Relaxed structures from a DFT study of TaCl5 adsorbed on θ-TaN(0001), with a full layer of NH in the places of the next N

They can include metastable forms and reference structures, such as a clean host or a free molecule. Learned potentials proposed many of the starting structures, and made any amorphous part.

A slab (Cl5H12N48Ta49), relaxed in r2SCAN+rVV10 with the first 36 atoms held:
114
Lattice="10.1499 0 0 -5.0749 8.79 0 0 0 32" pbc="T T F"
Ta 0 0 5
Ta 5.075 0 5
Ta 2.537 1.465 5
Ta 7.612 1.465 5
Ta 0 2.93 5
Ta 5.075 2.93 5
Ta -2.537 4.395 5
Ta 2.537 4.395 5
Ta 0 5.86 5
Ta 5.075 5.86 5
Ta -2.537 7.325 5
Ta 2.537 7.325 5
N 3.383 0 6.44
N 8.458 0 6.44
N 0.846 1.465 6.44
N 5.921 1.465 6.44
N -1.692 2.93 6.44
N 3.383 2.93 6.44
N 0.846 4.395 6.44
N 5.921 4.395 6.44
N -1.692 5.86 6.44
N 3.383 5.86 6.44
N -4.229 7.325 6.44
N 0.846 7.325 6.44
Ta 0 0 7.88
Ta 5.075 0 7.88
Ta 2.537 1.465 7.88
Ta 7.612 1.465 7.88
Ta 0 2.93 7.88
Ta 5.075 2.93 7.88
Ta -2.537 4.395 7.88
Ta 2.537 4.395 7.88
Ta 0 5.86 7.88
Ta 5.075 5.86 7.88
Ta -2.537 7.325 7.88
Ta 2.537 7.325 7.88
N 3.383 -0.001 9.313
N 8.457 -0.001 9.313
N 0.845 1.465 9.313
N 5.92 1.464 9.313
N -1.692 2.929 9.313
N 3.383 2.929 9.313
N 0.845 4.394 9.313
N 5.92 4.395 9.313
N -1.691 5.86 9.313
N 3.383 5.859 9.313
N -4.229 7.324 9.313
N 0.846 7.324 9.313
Ta 2.536 1.463 10.77
Ta 7.611 1.464 10.77
Ta -0.001 2.929 10.77
Ta 5.074 2.929 10.769
Ta 2.537 4.394 10.77
Ta 7.612 4.394 10.769
Ta 0 5.859 10.77
Ta 5.074 5.859 10.771
Ta -2.538 7.323 10.769
Ta 2.537 7.323 10.771
Ta -0.001 8.788 10.77
Ta 5.074 8.788 10.769
N 8.457 -0.001 12.174
N 0.845 1.464 12.174
N 5.92 1.464 12.174
N 3.381 2.928 12.173
N 8.457 2.929 12.174
N 0.846 4.394 12.175
N 5.92 4.394 12.174
N -1.691 5.859 12.173
N 3.384 5.859 12.177
N 0.846 7.324 12.175
N 5.92 7.324 12.174
N -1.692 8.789 12.174
Ta 2.535 1.462 13.639
Ta 7.61 1.464 13.638
Ta -0.002 2.929 13.64
Ta 5.071 2.927 13.633
Ta -2.537 4.395 13.636
Ta 2.538 4.393 13.639
Ta 0.001 5.858 13.639
Ta 5.076 5.858 13.645
Ta -2.537 7.321 13.636
Ta 2.538 7.323 13.639
Ta -0.002 8.787 13.641
Ta 5.071 8.789 13.633
N 3.383 0.002 14.866
N 8.458 0.003 14.864
N 0.845 1.463 14.868
N 5.92 1.469 14.868
N 3.383 2.929 14.864
N 8.457 2.929 14.866
N 0.847 4.396 14.87
N 5.923 4.389 14.862
N -1.687 5.861 14.864
N 3.381 5.86 14.869
N -4.227 7.333 14.862
N 0.847 7.326 14.87
H 8.475 0.001 15.876
H 0.846 1.455 15.881
H 5.921 1.487 15.881
H 3.399 2.943 15.875
H 8.444 2.946 15.878
H 5.926 4.308 15.871
H 0.85 4.404 15.882
H -1.687 5.866 15.878
H 3.38 5.865 15.882
H 0.85 7.327 15.883
H -4.222 7.416 15.87
H -1.704 8.783 15.878
Cl 4.443 4.154 18.111
Cl 7.634 4.299 18.083
Cl 4.314 7.341 18.07
Cl -2.646 7.482 18.099
Ta 5.974 5.821 18.678
Cl 5.968 5.829 20.91

A slab (Cl5H12N48Ta49), relaxed in r2SCAN+rVV10 with the first 36 atoms held:
114
Lattice="10.1499 0 0 -5.0749 8.79 0 0 0 32" pbc="T T F"
Ta 0 0 5
Ta 5.075 0 5
Ta 2.537 1.465 5
Ta 7.612 1.465 5
Ta 0 2.93 5
Ta 5.075 2.93 5
Ta -2.537 4.395 5
Ta 2.537 4.395 5
Ta 0 5.86 5
Ta 5.075 5.86 5
Ta -2.537 7.325 5
Ta 2.537 7.325 5
N 3.383 0 6.44
N 8.458 0 6.44
N 0.846 1.465 6.44
N 5.921 1.465 6.44
N -1.692 2.93 6.44
N 3.383 2.93 6.44
N 0.846 4.395 6.44
N 5.921 4.395 6.44
N -1.692 5.86 6.44
N 3.383 5.86 6.44
N -4.229 7.325 6.44
N 0.846 7.325 6.44
Ta 0 0 7.88
Ta 5.075 0 7.88
Ta 2.537 1.465 7.88
Ta 7.612 1.465 7.88
Ta 0 2.93 7.88
Ta 5.075 2.93 7.88
Ta -2.537 4.395 7.88
Ta 2.537 4.395 7.88
Ta 0 5.86 7.88
Ta 5.075 5.86 7.88
Ta -2.537 7.325 7.88
Ta 2.537 7.325 7.88
N 3.383 -0.001 9.313
N 8.458 0 9.313
N 0.846 1.464 9.313
N 5.92 1.464 9.313
N -1.692 2.929 9.313
N 3.383 2.929 9.313
N 0.845 4.394 9.313
N 5.92 4.394 9.313
N -1.692 5.86 9.313
N 3.383 5.859 9.313
N -4.229 7.324 9.313
N 0.845 7.324 9.313
Ta 2.537 1.464 10.77
Ta 7.612 1.464 10.771
Ta -0.001 2.928 10.77
Ta 5.074 2.928 10.77
Ta 2.537 4.393 10.77
Ta 7.611 4.393 10.769
Ta -0.001 5.858 10.77
Ta 5.074 5.859 10.77
Ta -2.538 7.324 10.77
Ta 2.536 7.324 10.769
Ta -0.001 8.789 10.77
Ta 5.074 8.789 10.769
N 0.846 1.464 12.173
N 5.922 1.464 12.177
N 3.383 2.929 12.175
N 8.458 2.929 12.174
N 0.845 4.394 12.174
N 5.919 4.394 12.173
N -1.693 5.859 12.174
N 3.382 5.859 12.174
N 0.844 7.323 12.173
N 5.92 7.324 12.174
N -1.692 8.789 12.175
N 3.383 8.789 12.174
Ta 0 0 13.636
Ta 2.538 1.463 13.639
Ta 7.613 1.463 13.645
Ta 0 2.926 13.636
Ta 5.075 2.928 13.639
Ta 2.536 4.392 13.641
Ta 7.609 4.394 13.633
Ta -0.003 5.857 13.638
Ta 5.072 5.859 13.638
Ta -2.539 7.324 13.64
Ta 2.534 7.322 13.632
Ta 0 8.788 13.639
N 3.384 0.001 14.87
N 0.85 1.465 14.864
N 5.919 1.465 14.869
N -1.689 2.937 14.862
N 3.384 2.93 14.87
N 0.845 4.397 14.866
N 5.92 4.398 14.864
N -1.692 5.858 14.868
N 3.383 5.864 14.868
N 0.845 7.324 14.863
N 5.92 7.324 14.866
N 3.385 8.784 14.862
H 3.388 0.009 15.882
H 0.85 1.47 15.878
H 5.917 1.469 15.882
H 3.387 2.932 15.883
H -1.685 3.023 15.87
H 0.833 4.389 15.878
H 5.936 4.395 15.876
H -1.692 5.85 15.881
H 3.384 5.883 15.881
H 0.862 7.336 15.875
H 5.907 7.342 15.878
H 3.391 8.704 15.87
Cl -0.036 3.014 18.082
Cl 6.92 3.053 18.09
Cl 5.005 8.618 18.099
Cl 1.812 8.655 18.086
Ta 8.5 1.441 18.676
Cl 8.493 1.443 20.909

A slab (Cl5H12N48Ta49), relaxed in r2SCAN+rVV10 with the first 36 atoms held:
114
Lattice="10.1499 0 0 -5.0749 8.79 0 0 0 32" pbc="T T F"
Ta 0 0 5
Ta 5.075 0 5
Ta 2.537 1.465 5
Ta 7.612 1.465 5
Ta 0 2.93 5
Ta 5.075 2.93 5
Ta -2.537 4.395 5
Ta 2.537 4.395 5
Ta 0 5.86 5
Ta 5.075 5.86 5
Ta -2.537 7.325 5
Ta 2.537 7.325 5
N 3.383 0 6.44
N 8.458 0 6.44
N 0.846 1.465 6.44
N 5.921 1.465 6.44
N -1.692 2.93 6.44
N 3.383 2.93 6.44
N 0.846 4.395 6.44
N 5.921 4.395 6.44
N -1.692 5.86 6.44
N 3.383 5.86 6.44
N -4.229 7.325 6.44
N 0.846 7.325 6.44
Ta 0 0 7.88
Ta 5.075 0 7.88
Ta 2.537 1.465 7.88
Ta 7.612 1.465 7.88
Ta 0 2.93 7.88
Ta 5.075 2.93 7.88
Ta -2.537 4.395 7.88
Ta 2.537 4.395 7.88
Ta 0 5.86 7.88
Ta 5.075 5.86 7.88
Ta -2.537 7.325 7.88
Ta 2.537 7.325 7.88
N 3.383 -0.001 9.313
N 8.458 0 9.313
N 0.845 1.464 9.313
N 5.92 1.464 9.313
N -1.692 2.929 9.313
N 3.382 2.929 9.313
N 0.845 4.395 9.313
N 5.92 4.395 9.313
N -1.692 5.86 9.313
N 3.383 5.86 9.313
N -4.23 7.324 9.313
N 0.845 7.325 9.313
Ta 2.536 1.463 10.77
Ta 7.611 1.464 10.77
Ta -0.001 2.929 10.77
Ta 5.074 2.929 10.769
Ta 2.537 4.393 10.769
Ta 7.611 4.394 10.769
Ta -0.001 5.859 10.77
Ta 5.074 5.859 10.771
Ta -2.539 7.324 10.771
Ta 2.537 7.324 10.769
Ta -0.001 8.789 10.771
Ta 5.074 8.788 10.77
N 8.457 0.001 12.173
N 0.845 1.464 12.175
N 5.92 1.465 12.174
N -1.692 2.93 12.174
N 3.382 2.928 12.173
N 0.845 4.394 12.174
N 5.92 4.394 12.174
N -1.692 5.86 12.174
N 3.382 5.859 12.174
N 0.845 7.325 12.174
N 5.919 7.323 12.177
N -1.692 8.789 12.175
Ta 5.073 -0.001 13.641
Ta 2.535 1.462 13.639
Ta 7.611 1.466 13.638
Ta 0 2.929 13.64
Ta 5.071 2.928 13.636
Ta -2.537 4.396 13.633
Ta 2.537 4.391 13.636
Ta 0 5.86 13.638
Ta 5.072 5.857 13.645
Ta -2.54 7.322 13.639
Ta 2.537 7.327 13.632
Ta 5.073 8.788 13.639
N 3.383 0.001 14.87
N 8.457 0.003 14.863
N 0.846 1.466 14.87
N 5.923 1.467 14.866
N -1.693 2.933 14.868
N 3.381 2.928 14.864
N 0.845 4.399 14.865
N 5.926 4.391 14.862
N -1.69 5.861 14.864
N 3.377 5.862 14.863
N -4.229 7.329 14.869
N 0.849 7.326 14.868
H 3.382 0.006 15.883
H 0.85 1.468 15.882
H 5.921 1.49 15.878
H -1.7 2.946 15.881
H 3.386 2.935 15.878
H 0.866 4.41 15.877
H 5.992 4.356 15.87
H -1.699 5.857 15.876
H 3.301 5.911 15.87
H -4.224 7.336 15.882
H 0.865 7.325 15.881
H 3.386 8.781 15.875
Cl 5.201 2.972 18.092
Cl 2.403 4.497 18.092
Cl 6.723 5.779 18.071
Cl 3.923 7.306 18.109
Ta 4.566 5.137 18.678
Cl 4.579 5.139 20.911

A slab (Cl5H12N48Ta49), relaxed in r2SCAN+rVV10 with the first 36 atoms held:
114
Lattice="10.1499 0 0 -5.0749 8.79 0 0 0 32" pbc="T T F"
Ta 0 0 5
Ta 5.075 0 5
Ta 2.537 1.465 5
Ta 7.612 1.465 5
Ta 0 2.93 5
Ta 5.075 2.93 5
Ta -2.537 4.395 5
Ta 2.537 4.395 5
Ta 0 5.86 5
Ta 5.075 5.86 5
Ta -2.537 7.325 5
Ta 2.537 7.325 5
N 3.383 0 6.44
N 8.458 0 6.44
N 0.846 1.465 6.44
N 5.921 1.465 6.44
N -1.692 2.93 6.44
N 3.383 2.93 6.44
N 0.846 4.395 6.44
N 5.921 4.395 6.44
N -1.692 5.86 6.44
N 3.383 5.86 6.44
N -4.229 7.325 6.44
N 0.846 7.325 6.44
Ta 0 0 7.88
Ta 5.075 0 7.88
Ta 2.537 1.465 7.88
Ta 7.612 1.465 7.88
Ta 0 2.93 7.88
Ta 5.075 2.93 7.88
Ta -2.537 4.395 7.88
Ta 2.537 4.395 7.88
Ta 0 5.86 7.88
Ta 5.075 5.86 7.88
Ta -2.537 7.325 7.88
Ta 2.537 7.325 7.88
N 3.383 -0.001 9.313
N 8.458 0 9.313
N 0.845 1.464 9.313
N 5.92 1.464 9.313
N -1.692 2.929 9.313
N 3.383 2.929 9.313
N 0.845 4.394 9.313
N 5.92 4.395 9.313
N -1.692 5.86 9.313
N 3.383 5.859 9.313
N -4.229 7.324 9.313
N 0.845 7.325 9.313
Ta 2.536 1.463 10.77
Ta 7.612 1.464 10.77
Ta -0.001 2.928 10.77
Ta 5.074 2.929 10.769
Ta 2.537 4.393 10.769
Ta 7.612 4.394 10.769
Ta -0.001 5.859 10.77
Ta 5.074 5.858 10.771
Ta -2.539 7.323 10.77
Ta 2.537 7.324 10.769
Ta -0.001 8.789 10.77
Ta 5.074 8.788 10.77
N 8.458 0 12.173
N 0.844 1.464 12.175
N 5.92 1.464 12.174
N -1.692 2.929 12.174
N 3.382 2.928 12.173
N 0.846 4.394 12.174
N 5.92 4.394 12.174
N -1.691 5.86 12.174
N 3.382 5.859 12.174
N 0.845 7.325 12.174
N 5.919 7.322 12.177
N -1.692 8.788 12.175
Ta 2.535 1.461 13.639
Ta 7.611 1.465 13.638
Ta 0 2.928 13.64
Ta 5.071 2.928 13.636
Ta -2.537 4.395 13.633
Ta 2.537 4.391 13.636
Ta 0.001 5.859 13.638
Ta 5.073 5.856 13.645
Ta -2.54 7.322 13.639
Ta 2.537 7.326 13.633
Ta -0.002 8.789 13.64
Ta 5.073 8.787 13.639
N 3.384 0 14.87
N 8.457 0.002 14.864
N 0.846 1.465 14.87
N 5.924 1.466 14.866
N -1.693 2.933 14.868
N 3.382 2.927 14.864
N 0.845 4.398 14.866
N 5.926 4.391 14.862
N -1.689 5.861 14.864
N 3.377 5.862 14.862
N -4.228 7.328 14.87
N 0.849 7.325 14.868
H 3.383 0.006 15.882
H 0.851 1.468 15.882
H 5.922 1.49 15.878
H -1.701 2.946 15.881
H 3.385 2.934 15.878
H 0.867 4.409 15.878
H 5.999 4.353 15.87
H -1.7 5.857 15.876
H 3.308 5.907 15.87
H -4.224 7.334 15.883
H 0.864 7.325 15.881
H 3.384 8.781 15.876
Cl 5.203 2.897 18.09
Cl 2.449 4.5 18.092
Cl 6.81 5.657 18.091
Cl 4.055 7.26 18.089
Ta 4.629 5.078 18.677
Cl 4.632 5.083 20.91

A slab (Cl5H12N48Ta49), relaxed in rev-vdW-DF2 with the first 36 atoms held:
114
Lattice="10.1844 0 0 -5.0922 8.8199 0 0 0 32.1088" pbc="T T F"
Ta 0 0 5.017
Ta 5.092 0 5.017
Ta 2.546 1.47 5.017
Ta 7.638 1.47 5.017
Ta 0 2.94 5.017
Ta 5.092 2.94 5.017
Ta -2.546 4.41 5.017
Ta 2.546 4.41 5.017
Ta 0 5.88 5.017
Ta 5.092 5.88 5.017
Ta -2.546 7.35 5.017
Ta 2.546 7.35 5.017
N 3.394 0 6.462
N 8.487 0 6.462
N 0.849 1.47 6.462
N 5.941 1.47 6.462
N -1.698 2.94 6.462
N 3.395 2.94 6.462
N 0.849 4.41 6.462
N 5.941 4.41 6.462
N -1.698 5.88 6.462
N 3.394 5.88 6.462
N -4.243 7.35 6.462
N 0.849 7.35 6.462
Ta 0 0 7.907
Ta 5.092 0 7.907
Ta 2.546 1.47 7.907
Ta 7.638 1.47 7.907
Ta 0 2.94 7.907
Ta 5.092 2.94 7.907
Ta -2.546 4.41 7.907
Ta 2.546 4.41 7.907
Ta 0 5.88 7.907
Ta 5.092 5.88 7.907
Ta -2.546 7.35 7.907
Ta 2.546 7.35 7.907
N 3.395 0 9.345
N 8.487 0 9.345
N 0.848 1.47 9.345
N 5.941 1.469 9.345
N -1.697 2.94 9.345
N 3.394 2.94 9.345
N 0.849 4.41 9.345
N 5.941 4.41 9.344
N -1.697 5.88 9.345
N 3.394 5.88 9.345
N 0.849 7.35 9.345
N -4.244 7.35 9.344
Ta 10.184 -0.001 10.806
Ta 2.545 1.469 10.807
Ta 7.638 1.469 10.806
Ta -0.001 2.939 10.807
Ta 5.091 2.939 10.805
Ta -2.546 4.409 10.806
Ta 2.546 4.409 10.806
Ta 0 5.879 10.806
Ta 5.092 5.879 10.806
Ta -2.546 7.349 10.806
Ta 2.546 7.349 10.807
Ta 0 8.819 10.807
N 3.395 0 12.215
N 8.487 0 12.215
N 0.849 1.471 12.216
N 5.941 1.469 12.214
N -1.698 2.941 12.215
N 3.394 2.94 12.214
N 0.849 4.41 12.215
N 5.941 4.41 12.213
N -1.697 5.88 12.214
N 3.396 5.88 12.215
N -4.243 7.35 12.213
N 0.849 7.35 12.216
Ta -0.001 0 13.681
Ta 2.545 1.469 13.685
Ta 7.637 1.469 13.683
Ta -0.002 2.94 13.684
Ta 5.09 2.937 13.677
Ta -2.546 4.41 13.682
Ta 2.546 4.409 13.684
Ta 0.001 5.879 13.681
Ta 5.092 5.88 13.681
Ta -2.546 7.349 13.681
Ta 2.547 7.349 13.684
Ta 0 8.819 13.685
N 3.396 0.001 14.918
N 8.489 0.001 14.92
N 0.849 1.471 14.921
N 5.942 1.473 14.919
N 3.397 2.943 14.919
N 8.486 2.939 14.916
N 0.849 4.412 14.92
N 5.941 4.411 14.911
N -1.693 5.882 14.912
N 3.394 5.879 14.916
N -4.243 7.355 14.912
N 0.849 7.35 14.921
H 8.499 0.004 15.942
H 0.848 1.469 15.943
H 5.944 1.498 15.941
H -1.706 2.959 15.938
H 3.417 2.956 15.941
H 5.899 4.34 15.929
H 0.845 4.422 15.942
H -1.668 5.892 15.934
H 3.417 5.881 15.938
H 0.847 7.349 15.943
H -4.248 7.379 15.934
H -1.706 8.806 15.94
Cl 5.386 3.407 18.241
Cl -1.7 4.25 18.192
Cl 4.57 6.512 18.189
Cl -2.526 7.34 18.192
Ta 6.526 5.381 18.801
Cl 6.531 5.394 21.045

A slab (Cl5H12N48Ta49), relaxed in vdW-DF2 with the first 36 atoms held:
114
Lattice="10.427 0 0 -5.2135 9.03 0 0 0 32.8736" pbc="T T F"
Ta 0 0 5.137
Ta 5.214 0 5.137
Ta 2.606 1.505 5.137
Ta 7.82 1.505 5.137
Ta 0 3.01 5.137
Ta 5.214 3.01 5.137
Ta -2.606 4.515 5.137
Ta 2.606 4.515 5.137
Ta 0 6.02 5.137
Ta 5.213 6.02 5.137
Ta -2.606 7.525 5.137
Ta 2.606 7.525 5.137
N 3.475 0 6.616
N 8.689 0 6.616
N 0.869 1.505 6.616
N 6.083 1.505 6.616
N -1.738 3.01 6.616
N 3.475 3.01 6.616
N 0.869 4.515 6.616
N 6.083 4.515 6.616
N -1.738 6.02 6.616
N 3.475 6.02 6.616
N -4.345 7.525 6.616
N 0.869 7.525 6.616
Ta 0 0 8.095
Ta 5.214 0 8.095
Ta 2.606 1.505 8.095
Ta 7.82 1.505 8.095
Ta 0 3.01 8.095
Ta 5.214 3.01 8.095
Ta -2.606 4.515 8.095
Ta 2.606 4.515 8.095
Ta 0 6.02 8.095
Ta 5.213 6.02 8.095
Ta -2.606 7.525 8.095
Ta 2.606 7.525 8.095
N 3.475 0 9.566
N 8.688 -0.001 9.566
N 0.869 1.505 9.566
N 6.082 1.504 9.566
N -1.738 3.009 9.566
N 3.475 3.009 9.566
N 0.869 4.514 9.566
N 6.082 4.514 9.566
N -1.738 6.02 9.566
N 3.475 6.019 9.566
N -4.345 7.525 9.566
N 0.869 7.525 9.566
Ta 10.426 -0.001 11.065
Ta 2.606 1.504 11.066
Ta 7.819 1.504 11.065
Ta -0.001 3.009 11.066
Ta 5.213 3.009 11.063
Ta -2.607 4.514 11.064
Ta 2.606 4.514 11.065
Ta 0 6.019 11.065
Ta 5.213 6.019 11.064
Ta -2.607 7.524 11.064
Ta 2.606 7.524 11.065
Ta -0.001 9.029 11.066
N 3.475 -0.001 12.507
N 8.688 0 12.506
N 0.868 1.505 12.507
N 6.082 1.504 12.506
N -1.739 3.01 12.506
N 3.474 3.009 12.505
N 0.869 4.514 12.506
N 6.082 4.514 12.503
N -1.738 6.02 12.504
N 3.476 6.019 12.506
N -4.345 7.525 12.504
N 0.869 7.525 12.507
Ta 10.425 0 14.008
Ta 2.606 1.503 14.014
Ta 7.819 1.504 14.013
Ta -0.002 3.01 14.013
Ta 5.211 3.006 14.004
Ta -2.607 4.515 14.009
Ta 2.606 4.513 14.013
Ta 0.001 6.019 14.009
Ta 5.214 6.02 14.01
Ta -2.608 7.523 14.009
Ta 2.607 7.523 14.013
Ta -0.001 9.029 14.014
N 6.082 4.513 15.245
N -1.734 6.022 15.249
N -4.346 7.53 15.249
N 3.475 0 15.256
N 8.69 0 15.257
N 0.868 1.505 15.258
N 6.083 1.508 15.257
N 3.478 3.012 15.256
N 8.687 3.009 15.254
N 0.868 4.517 15.258
N 3.475 6.019 15.253
N 0.869 7.525 15.258
H 0.868 1.5 16.276
H 6.08 1.53 16.275
H -1.747 3.027 16.271
H 3.497 3.023 16.274
H 6.049 4.445 16.258
H 0.865 4.524 16.275
H -1.711 6.027 16.265
H 3.49 6.024 16.271
H 0.867 7.522 16.276
H -4.351 7.562 16.265
H -1.748 9.014 16.274
H 3.487 9.029 16.275
Cl -1.851 4.436 18.607
Cl 4.599 6.759 18.614
Cl -2.674 7.591 18.623
Cl 5.417 3.592 18.665
Ta 6.589 5.597 19.239
Cl 6.598 5.606 21.52
